Relaxed surfaces of BHgAg15Cd8Ge7Se32 (P1)

Miller indices refer to the conventional cell with roughly a = 11.7 Å, b = 11.8 Å, c = 11.8 Å, alpha = 89.9°, beta = 89.9°, gamma = 90.0°. A slab's termination, or an adsorbate's site, needn't be the most stable one. Unless it was free, the lattice is the bulk crystal's, which may come from another functional.

A (001) slab (15 Ag, 1 B, 8 Cd, 7 Ge, 1 Hg and 32 Se atoms), relaxed in r2SCAN with the first 24 atoms held:
64
Lattice="11.7371 0 0 -0.0122 11.9135 0 0 0 26.3351" pbc="T T F"
Se 10.205 1.685 11.636
Se 10.154 7.67 11.606
Se 1.563 10.412 11.618
Se 1.532 4.414 11.674
Se 4.196 7.696 11.677
Se 7.515 10.314 11.674
Se 4.556 1.875 11.834
Se 7.19 4.179 11.858
Ag 2.912 0.208 13.037
Ag 8.505 6.124 12.959
B 5.779 3.04 13.116
Ag 8.744 0.166 13.193
Ag 5.651 9.175 13.222
Ag 11.539 3.173 13.316
Ag 2.994 5.878 13.276
Ag 0.006 8.991 13.254
Se 4.892 4.414 14.289
Se 7.006 1.76 14.352
Se 10.331 4.995 14.649
Se 7.338 7.751 14.565
Se 1.353 1.57 14.66
Se 10.477 10.826 14.694
Se 1.491 7.449 14.762
Se 4.379 10.8 14.755
Ag 5.882 3.088 8.441
Ag 0.015 9.053 8.355
Se 1.871 7.509 8.71
Se 7.572 7.657 8.685
Se 4.202 10.423 8.702
Se 9.889 10.596 8.685
Se 7.671 1.453 8.753
Ag 0.021 3.102 8.773
Se 4.104 4.723 8.807
Se 2.024 1.622 8.9
Se 9.75 4.567 8.933
Cd 0.043 0.06 10.083
Cd 0.033 6.113 10.132
Cd 5.862 6.343 10.121
Ge 8.781 9.004 10.133
Cd 5.934 11.755 10.105
Ge 2.988 9.097 10.16
Ge 8.706 2.926 10.306
Ge 3.058 3.226 10.331
Ge 5.774 0.357 15.929
Cd 3.092 3.223 15.864
Cd 9.15 8.944 15.984
Ge 0.11 6.101 16.138
Ge 0.068 0.247 16.161
Cd 8.934 3.35 16.244
Hg 6.594 6.206 16.428
Cd 2.982 9.024 16.424
Se 7.147 10.82 17.228
Se 1.339 4.548 17.47
Se 4.788 1.815 17.559
Se 10.82 1.893 17.595
Se 10.773 7.604 17.674
Se 1.067 10.612 17.683
Ag 8.798 0.582 17.834
Ag 2.838 0.386 17.915
Se 7.208 4.278 18.009
Ag 2.993 6.27 18.001
Se 4.784 7.902 18.07
Ag 9.05 5.911 18.193
Ag 4.807 10.442 18.419

A (01-1) slab (30 Ag, 2 B, 16 Cd, 14 Ge, 2 Hg and 64 Se atoms), relaxed in r2SCAN with the first 64 atoms held:
128
Lattice="11.7371 0 0 0.0046 16.9832 0 0 0 29.8017" pbc="T T F"
Se 7.324 0.113 11.584
Se 7.512 8.708 11.657
Se 1.337 4.354 11.776
Ag 8.729 6.385 11.825
Se 1.561 8.678 11.766
Ge 2.934 10.636 11.83
Ge 8.84 10.676 11.835
Ag 2.814 15.014 11.805
Ag 8.777 14.969 11.846
Se 1.343 0.172 11.947
Se 1.613 12.621 11.87
Se 7.47 12.636 11.901
Cd 8.841 2.152 11.998
Ag 2.897 6.465 11.966
Cd 3.029 2.318 12.111
Se 6.991 4.437 12.129
Cd 5.966 8.515 13.77
Se 4.288 10.573 13.8
Se 10.13 10.702 13.849
Se 4.441 14.841 13.81
Ge 0.037 0.05 13.948
Ag 11.524 4.167 13.859
B 5.764 4.402 13.908
Ag 11.715 12.79 13.907
Se 10.426 15.065 13.901
Hg 6.32 16.67 13.891
Se 4.877 2.6 14.045
Se 4.541 6.132 13.994
Se 10.19 6.406 14.001
Cd 0.042 8.579 13.958
Ag 5.876 12.697 14.087
Se 10.316 1.935 14.199
Se 7.174 4.481 15.602
Ag 2.979 2.277 15.795
Se 1.476 0.115 15.85
Se 1.517 4.445 15.899
Ge 8.731 6.465 15.852
Cd 2.953 14.81 15.907
Ge 3.008 6.26 16.037
Se 1.745 8.297 16.041
Se 7.46 8.456 15.958
Ag 2.947 10.668 16.079
Ag 8.807 10.736 16.143
Se 7.323 0.04 16.202
Ag 8.49 2.326 16.193
Se 1.307 12.7 16.189
Cd 8.89 14.968 16.164
Se 7.199 12.787 16.426
Se 10.006 6.349 17.866
Ag 5.717 8.527 17.924
Ag 11.728 0.086 18.006
Se 4.293 6.362 18.017
Ag 11.666 8.423 18.031
Cd 5.863 4.177 18.148
Cd 0.025 4.297 18.118
Se 4.18 2.116 18.211
Se 10.139 2.184 18.244
Se 4.458 10.821 18.233
Se 10.414 10.813 18.219
Ge 0.036 12.762 18.19
Se 4.368 14.728 18.218
Ag 5.64 16.961 18.159
Ge 5.736 12.811 18.311
Se 10.466 14.752 18.28
Se 7.314 8.44 6.991
Se 1.412 8.48 6.992
Se 7.666 16.714 7.167
Se 1.676 16.795 7.355
Se 1.497 12.986 7.517
Se 7.34 12.954 7.582
Se 1.17 4.261 7.762
Se 7.107 4.251 8.127
Ag 8.209 10.529 8.093
Ag 2.325 10.561 8.076
Cd 2.524 6.54 8.182
Ge 8.482 14.853 8.215
Cd 8.443 6.595 8.293
Ge 2.562 14.89 8.255
Ag 8.253 1.93 8.351
Ag 2.412 2.067 8.361
Ag 6.077 0.131 9.251
Ag 0.387 8.569 9.339
Ag 6.181 8.606 9.286
Ag 0.181 0.208 9.491
Se 10.322 14.943 9.598
Se 4.406 14.996 9.635
Cd 11.731 12.571 9.737
Se 10.388 2.344 9.838
Ge 11.726 4.309 9.784
Cd 5.816 12.618 9.803
Se 4.508 2.243 9.882
Se 4.566 6.409 9.885
Se 10.525 6.37 9.908
Se 4.269 10.492 9.85
Se 10.172 10.477 9.857
Ge 5.675 4.316 9.956
Se 7.603 8.628 19.85
Se 7.68 0.143 20.013
Se 1.558 0.157 20.179
Ge 2.882 2.151 20.235
Ge 8.778 2.25 20.227
Se 1.659 4.213 20.226
Se 7.446 4.257 20.248
Se 1.282 12.921 20.214
Se 1.477 8.508 20.339
Cd 2.922 10.881 20.45
Cd 8.722 10.931 20.376
Se 7.031 13.115 20.392
Ag 9.043 6.457 20.45
Ag 3.018 14.963 20.51
Ag 3.266 6.316 20.62
Ag 9.315 14.985 20.663
Cd 5.543 16.869 21.469
Hg 5.996 7.929 21.582
Ag 11.272 4.438 21.678
Ge 11.357 8.59 21.725
B 5.433 12.944 21.713
Cd 11.259 0.011 21.907
Ag 5.282 4.411 21.865
Ag 11.057 12.906 21.974
Se 4.173 2.037 22.198
Se 9.928 2.305 22.271
Se 4.778 11.231 22.293
Se 10.294 10.469 22.548
Se 4.716 14.586 22.496
Se 10.486 6.686 22.633
Se 4.436 6.599 22.906
Se 10.191 15.007 23.073

A (011) slab (30 Ag, 2 B, 16 Cd, 14 Ge, 2 Hg and 64 Se atoms), relaxed in r2SCAN with the first 64 atoms held:
128
Lattice="11.7371 0 0 -0.0198 16.8052 0 0 0 29.7233" pbc="T T F"
Se 7.507 6.082 11.443
Se 1.556 6.19 11.474
Se 7.312 14.41 11.546
Se 1.331 14.774 11.489
Se 1.484 1.871 11.567
Se 7.331 2.223 11.644
Ag -0.002 4.027 11.608
Cd 5.962 8.193 11.648
Cd 0.037 8.382 11.585
Ge 0.025 16.774 11.621
Ag 5.643 4.18 11.717
Se 7.455 10.381 11.719
Ag 5.713 12.347 11.658
Ag 11.661 12.454 11.763
Se 1.74 10.463 11.878
Hg 6.303 16.715 11.984
Ag 2.797 14.62 13.63
Se 10.409 16.716 13.59
Cd 8.893 2.173 13.699
Ag 2.892 6.378 13.688
Ge 8.726 10.264 13.709
Ag 8.76 14.661 13.674
Ag 8.725 6.237 13.767
Se 10.185 8.412 13.758
Se 10.001 12.278 13.835
Se 4.288 12.428 13.824
Se 4.424 16.624 13.814
Cd 2.955 1.916 13.856
Se 10.469 4.288 13.927
Ge 3.003 10.448 13.915
Se 4.371 4.226 13.951
Se 4.536 8.404 14.032
Se 6.987 6.53 15.716
Se 7.17 10.004 15.691
Se 1.513 10.3 15.729
Se 1.333 6.176 15.797
B 5.759 8.308 15.761
Se 7.202 2.424 15.882
Ge 0.039 4.187 15.916
Ge 5.739 4.309 15.868
Cd 0.02 12.518 15.89
Ag 11.698 16.71 15.865
Ag 5.879 0.084 15.958
Se 1.31 2.186 15.968
Ag 11.519 8.259 15.996
Cd 5.858 12.548 16.009
Se 1.596 14.671 16.022
Se 7.453 14.703 16.008
Se 4.872 8.436 17.564
Cd 3.024 6.5 17.835
Ag 8.485 10.583 17.85
Ag 8.81 2.13 17.931
Se 4.46 4.219 17.857
Se 10.417 4.205 17.865
Ag 2.974 10.184 17.897
Ag 2.95 2.065 17.999
Cd 8.836 6.387 18.001
Se 10.135 12.632 18.002
Ge 2.917 14.621 18.007
Ge 8.823 14.626 17.968
Se 10.113 16.641 17.953
Se 4.176 12.599 18.071
Se 4.271 16.591 18.081
Se 10.311 8.586 18.23
Se 1.46 2.119 6.614
Se 1.34 10.695 7.049
Se 7.11 11.097 7.135
Se 1.423 14.513 7.172
Se 7.075 1.523 7.353
Se 1.868 6.418 7.469
Ge 5.596 12.887 7.526
Se 6.976 15.09 7.496
Se 7.477 6.239 7.573
Ag 0.544 0.096 7.816
Cd 0.518 4.144 7.778
Ge 0.438 12.591 7.938
Ag 6.421 8.713 7.988
Ag 0.466 8.507 8.071
B 6.075 16.794 8.113
Cd 6.321 3.914 8.31
Ag 2.469 2.035 8.99
Ag 8.48 10.475 9.223
Se 4.584 0.196 9.302
Ag 2.676 10.451 9.305
Ag 8.638 2.16 9.397
Se 10.357 12.493 9.372
Cd 3.003 14.902 9.383
Se 10.196 4.3 9.462
Ge 2.985 6.32 9.53
Ge 8.859 6.277 9.473
Se 10.072 8.348 9.496
Se 4.314 12.584 9.513
Cd 8.867 14.818 9.532
Se 4.056 4.191 9.649
Se 4.3 8.323 9.589
Se 10.428 0.142 9.65
Se 1.406 6.391 19.947
Se 7.478 14.401 19.934
Se 1.433 10.345 20.003
Se 1.548 14.457 19.953
Se 7.27 6.117 20.069
Ge 0.088 8.385 20.114
Cd 0.037 16.593 20.074
Se 1.491 2.131 20.219
Se 7.407 2.076 20.224
Se 7.227 10.544 20.161
Cd 5.97 16.532 20.161
Ag 5.568 4.143 20.33
Ag 11.531 4.302 20.322
Ag 11.432 12.472 20.356
Ag 5.45 12.499 20.461
Hg 6.182 8.306 20.982
Ag 9.382 6.088 21.522
Ge 3.352 2.038 21.597
Ge 9.249 1.975 21.625
Ag 3.538 14.507 21.646
Ag 3.292 6.268 21.701
Cd 9.323 10.681 21.681
Ag 9.424 14.354 21.654
Cd 3.318 10.421 21.924
Se 10.639 8.298 22.121
Se 10.261 0.016 22.283
Se 4.402 0.113 22.329
Se 10.207 3.83 22.54
Se 4.176 3.954 22.513
Se 4.422 8.243 22.825
Se 4.508 12.509 22.828
Se 10.666 12.512 22.822

A (011) slab (30 Ag, 2 B, 16 Cd, 14 Ge, 2 Hg and 64 Se atoms), relaxed in r2SCAN with the first 64 atoms held:
128
Lattice="11.7371 0 0 -0.0198 16.8052 0 0 0 29.7233" pbc="T T F"
Se 7.507 6.082 11.443
Se 1.556 6.19 11.474
Se 7.312 14.41 11.546
Se 1.331 14.774 11.489
Se 1.484 1.871 11.567
Se 7.331 2.223 11.644
Ag -0.002 4.027 11.608
Cd 5.962 8.193 11.648
Cd 0.037 8.382 11.585
Ge 0.025 16.774 11.621
Ag 5.643 4.18 11.717
Se 7.455 10.381 11.719
Ag 5.713 12.347 11.658
Ag 11.661 12.454 11.763
Se 1.74 10.463 11.878
Hg 6.303 16.715 11.984
Ag 2.797 14.62 13.63
Se 10.409 16.716 13.59
Cd 8.893 2.173 13.699
Ag 2.892 6.378 13.688
Ge 8.726 10.264 13.709
Ag 8.76 14.661 13.674
Ag 8.725 6.237 13.767
Se 10.185 8.412 13.758
Se 10.001 12.278 13.835
Se 4.288 12.428 13.824
Se 4.424 16.624 13.814
Cd 2.955 1.916 13.856
Se 10.469 4.288 13.927
Ge 3.003 10.448 13.915
Se 4.371 4.226 13.951
Se 4.536 8.404 14.032
Se 6.987 6.53 15.716
Se 7.17 10.004 15.691
Se 1.513 10.3 15.729
Se 1.333 6.176 15.797
B 5.759 8.308 15.761
Se 7.202 2.424 15.882
Ge 0.039 4.187 15.916
Ge 5.739 4.309 15.868
Cd 0.02 12.518 15.89
Ag 11.698 16.71 15.865
Ag 5.879 0.084 15.958
Se 1.31 2.186 15.968
Ag 11.519 8.259 15.996
Cd 5.858 12.548 16.009
Se 1.596 14.671 16.022
Se 7.453 14.703 16.008
Se 4.872 8.436 17.564
Cd 3.024 6.5 17.835
Ag 8.485 10.583 17.85
Ag 8.81 2.13 17.931
Se 4.46 4.219 17.857
Se 10.417 4.205 17.865
Ag 2.974 10.184 17.897
Ag 2.95 2.065 17.999
Cd 8.836 6.387 18.001
Se 10.135 12.632 18.002
Ge 2.917 14.621 18.007
Ge 8.823 14.626 17.968
Se 10.113 16.641 17.953
Se 4.176 12.599 18.071
Se 4.271 16.591 18.081
Se 10.311 8.586 18.23
Se 1.411 2.117 6.639
Se 1.325 10.695 7.061
Se 7.107 11.092 7.115
Se 1.427 14.505 7.19
Se 7.064 1.55 7.351
Ge 5.517 12.873 7.404
Se 1.861 6.422 7.475
Se 6.971 15.102 7.489
Se 7.472 6.246 7.57
Ag 0.54 0.069 7.835
Cd 0.51 4.161 7.801
Ag 6.414 8.728 7.963
Ge 0.427 12.59 7.954
Ag 0.453 8.508 8.084
B 6.085 16.8 8.108
Cd 6.299 3.931 8.284
Ag 2.491 2.016 8.98
Ag 8.453 10.484 9.207
Se 4.587 0.189 9.301
Ag 2.692 10.463 9.301
Ag 8.634 2.153 9.388
Se 10.342 12.496 9.382
Cd 3.042 14.862 9.392
Se 10.182 4.299 9.475
Ge 2.987 6.327 9.532
Ge 8.853 6.283 9.469
Se 10.059 8.355 9.508
Se 4.344 12.562 9.495
Cd 8.83 14.815 9.49
Se 4.303 8.323 9.588
Se 10.414 0.137 9.661
Se 4.05 4.192 9.65
Se 1.402 6.389 19.944
Se 7.473 14.4 19.927
Se 1.433 10.344 20.006
Se 1.55 14.456 19.954
Se 7.267 6.106 20.065
Ge 0.087 8.384 20.115
Cd 0.043 16.593 20.072
Se 1.495 2.133 20.221
Se 7.414 2.081 20.227
Se 7.229 10.55 20.163
Cd 5.983 16.541 20.155
Ag 5.55 4.139 20.338
Ag 11.526 4.299 20.325
Ag 11.428 12.47 20.352
Ag 5.427 12.491 20.459
Hg 6.194 8.302 20.973
Ag 9.379 6.082 21.52
Ge 3.357 2.045 21.6
Ge 9.256 1.972 21.629
Ag 9.42 14.348 21.642
Ag 3.547 14.525 21.649
Ag 3.29 6.267 21.694
Cd 9.326 10.678 21.684
Cd 3.327 10.407 21.925
Se 10.637 8.293 22.12
Se 10.269 0.012 22.281
Se 4.419 0.122 22.322
Se 10.208 3.828 22.547
Se 4.168 3.959 22.528
Se 4.431 8.234 22.819
Se 4.495 12.51 22.826
Se 10.671 12.515 22.819

A (10-1) slab (30 Ag, 2 B, 16 Cd, 14 Ge, 2 Hg and 64 Se atoms), relaxed in r2SCAN with the first 64 atoms held:
128
Lattice="11.9135 0 0 0.1141 16.7754 0 0 0 29.7124" pbc="T T F"
Se 4.046 6.229 11.513
Se 4.418 2.042 11.583
Se 10.372 2.048 11.561
Cd 6.058 4.176 11.691
Cd 11.809 4.276 11.729
Ag 5.989 7.938 11.683
Ag 11.944 8.268 11.686
Se 10.667 14.457 11.669
Ag 5.933 16.562 11.708
Se 4.858 10.421 11.803
Ge 0.121 12.524 11.786
Ge 6.015 12.519 11.789
Se 4.517 14.384 11.788
Ag 0.115 16.685 11.783
Se 10.18 6.329 11.879
Se 10.689 10.56 11.879
Ag 2.816 1.995 13.621
Ag 3.035 10.314 13.597
Ge 2.814 6.192 13.726
Cd 8.971 14.688 13.744
Se 7.354 0 13.781
Se 7.534 8.127 13.809
Se 1.548 8.18 13.819
Ag 8.852 10.417 13.79
Se 1.431 12.359 13.762
Se 7.309 12.532 13.794
Ag 9.068 1.944 13.886
Se 1.479 4.245 13.854
Se 7.567 4.197 13.907
Ge 8.909 6.177 13.886
Se 1.523 16.576 14.007
Cd 3.109 14.4 14.132
Se 4.315 6.124 15.581
Se 4.182 2.01 15.849
Se 10.31 6.048 15.82
Cd 5.946 8.261 15.947
Ag 5.737 12.523 15.906
Se 10.657 14.552 15.863
Ge 0.166 16.428 15.94
Se 10.652 1.643 16.037
Ag 11.905 3.945 16.032
Ag 5.873 3.963 15.964
Cd 11.89 8.218 16.005
Se 10.272 10.34 16.049
Se 4.274 10.354 15.983
Ag 11.981 12.29 16.011
Hg 6.112 0.351 16.065
Se 4.271 14.574 16.551
Ag 9.031 14.346 17.844
Ag 2.959 6.158 17.871
Se 7.553 12.223 17.885
Ag 8.868 6.076 18.011
Ge 8.927 10.282 18.027
Ge 3.084 10.413 18.012
Se 1.732 12.584 18.028
B 2.896 14.355 18.005
Se 1.615 16.097 18.015
Cd 3.028 1.834 18.144
Se 7.549 8.337 18.083
Se 1.644 8.499 18.116
Se 7.605 16.486 18.107
Cd 8.92 1.859 18.189
Se 1.399 3.982 18.249
Se 7.252 4.03 18.209
Se 10.919 6.312 6.982
Se 10.555 14.559 7.035
Se 4.53 14.791 6.999
Se 4.092 10.331 7.271
Se 10.223 1.987 7.635
Se 4.155 2.067 7.594
Se 10.704 10.039 7.696
Ag 5.229 12.562 7.983
Ag 11.561 4.104 8.124
Ag 11.456 12.483 8.123
Se 4.179 6.254 8.201
Cd 11.711 16.502 8.173
Cd 5.758 16.64 8.175
Ge 11.659 8.025 8.291
Hg 5.819 8.91 8.32
Ag 5.543 4.087 8.373
Ag 9.446 6.207 9.138
Ag 9.317 14.441 9.285
Ag 3.419 14.671 9.297
Ge 8.962 2.042 9.621
Ge 3.047 2.152 9.629
Se 7.776 4.131 9.596
Se 1.713 4.311 9.706
B 2.915 6.042 9.65
Se 1.668 7.853 9.689
Se 7.736 8.167 9.713
Cd 3.276 10.783 9.677
Se 7.721 0.012 9.768
Se 1.747 0.155 9.817
Cd 8.966 10.518 9.816
Se 7.301 12.634 9.772
Se 1.498 12.697 9.869
Se 4.004 14.63 19.764
Cd 5.876 12.363 19.93
Se 4.649 6.041 19.978
Se 10.677 6.055 20.005
Se 4.352 10.234 20.006
Se 10.284 10.193 19.997
Cd 11.663 12.407 20.047
Se 4.759 1.905 20.23
Se 10.714 1.945 20.229
Ge 5.924 4.023 20.19
Ge 11.93 4.027 20.202
Se 10.321 14.773 20.231
Ag 0.529 16.567 20.435
Ag 6.272 8.247 20.461
Ag 0.386 8.254 20.498
Ag 6.785 16.766 20.485
Ge 2.263 14.633 21.436
Ge 8.364 14.825 21.511
Ag 2.596 1.959 21.629
Cd 8.569 6.38 21.607
Cd 2.629 6.317 21.674
Ag 2.321 10.326 21.677
Ag 8.224 10.504 21.675
Ag 8.61 1.995 21.751
Se 7.223 12.883 22.144
Se 1.234 4.064 22.211
Se 7.185 4.122 22.168
Se 1.317 12.683 22.226
Se 7.429 8.347 22.742
Se 1.89 16.49 22.697
Se 1.468 8.255 22.83
Se 7.772 16.584 22.874
